Relaxed structures: In0.4375Ga0.5625As0.5625P0.4375/In0.5Ga0.5P on GaAs(001)

Each layer is strained to the substrate's lattice, and an alloy is one quasirandom cell.

A superlattice of the two layers (As14Ga27In21P34), relaxed in r2SCAN:
96
Lattice="7.9917 0 0 0 7.9917 0 0 0 34.5171" pbc="T T T"
Ga 4.042 4.037 0.708
In 7.946 4.014 0.699
Ga 4.021 7.944 0.753
Ga 7.948 7.946 0.756
P 2.002 7.875 2.04
As 2.098 4.104 2.133
P 5.97 7.975 2.153
As 5.891 3.994 2.271
In 2.06 1.933 3.542
Ga 5.934 1.912 3.569
Ga 2.005 6.056 3.558
Ga 5.988 6.062 3.587
P 0.01 6.028 4.834
As 7.897 1.976 4.962
As 3.99 6.031 5.05
As 4.092 1.966 5.176
In 7.955 4.087 6.447
Ga 4.036 4.039 6.519
In 0.011 7.911 6.511
Ga 3.986 7.951 6.567
P 2.091 7.966 7.934
As 2.073 4.004 7.956
As 5.906 7.875 8.045
As 5.923 4.122 8.082
In 2.017 1.927 9.516
In 5.989 1.975 9.558
In 2.046 6.047 9.563
Ga 5.946 6.033 9.612
P 7.896 6.103 10.945
P 0.017 1.859 11.053
P 4.093 6.025 11.086
As 3.991 1.976 11.208
In 7.969 4.01 12.371
Ga 4.032 4.087 12.446
Ga 7.958 7.942 12.456
Ga 4.025 7.905 12.552
P 1.971 7.864 13.796
As 2.083 4.112 13.86
P 6.017 7.967 13.9
As 5.92 4.004 13.955
In 2.032 1.939 15.269
Ga 5.967 1.937 15.275
Ga 1.965 6.045 15.31
Ga 6.03 6.04 15.316
P 0.001 5.942 16.648
As 7.892 2.069 16.735
As 3.999 6.04 16.716
As 4.103 1.956 16.838
Ga 4.025 4.04 18.142
Ga 7.957 4.077 18.115
Ga 4.036 7.949 18.24
In 7.962 7.931 18.214
P 1.99 4.014 19.396
P 5.994 4.115 19.511
P 2.107 0 19.571
P 5.892 7.883 19.684
In 2.033 2.06 21.018
In 5.967 2.051 21.022
In 2.032 5.948 21.034
Ga 5.954 5.947 21.029
P 7.879 5.985 22.388
P 0.005 2 22.504
P 4.105 5.882 22.507
P 3.999 2.119 22.611
Ga 4.036 4.035 23.984
In 7.956 4.031 23.982
In 4.03 7.965 23.975
In 7.947 7.951 23.98
P 2.106 4.104 25.345
P 5.887 4 25.459
P 1.995 7.883 25.468
P 5.986 0.008 25.582
In 2.029 2.039 26.822
Ga 5.951 2.045 26.842
Ga 2.035 5.95 26.811
Ga 5.959 5.959 26.823
P 0.001 5.877 28.082
P 7.882 2.123 28.19
P 3.997 5.977 28.192
P 4.097 2.011 28.302
Ga 4.03 7.955 29.539
In 7.958 7.963 29.527
Ga 4.021 4.03 29.592
Ga 7.951 4.037 29.571
P 2.104 0.003 30.871
P 1.986 3.997 30.855
P 5.991 4.103 30.968
P 5.886 7.888 30.98
In 2.038 1.991 32.409
In 5.955 1.987 32.406
In 2.021 6.004 32.402
Ga 5.957 6.009 32.396
P 7.875 6.098 33.779
P 7.989 1.87 33.89
P 4.101 5.992 33.871
P 4 1.996 34.007
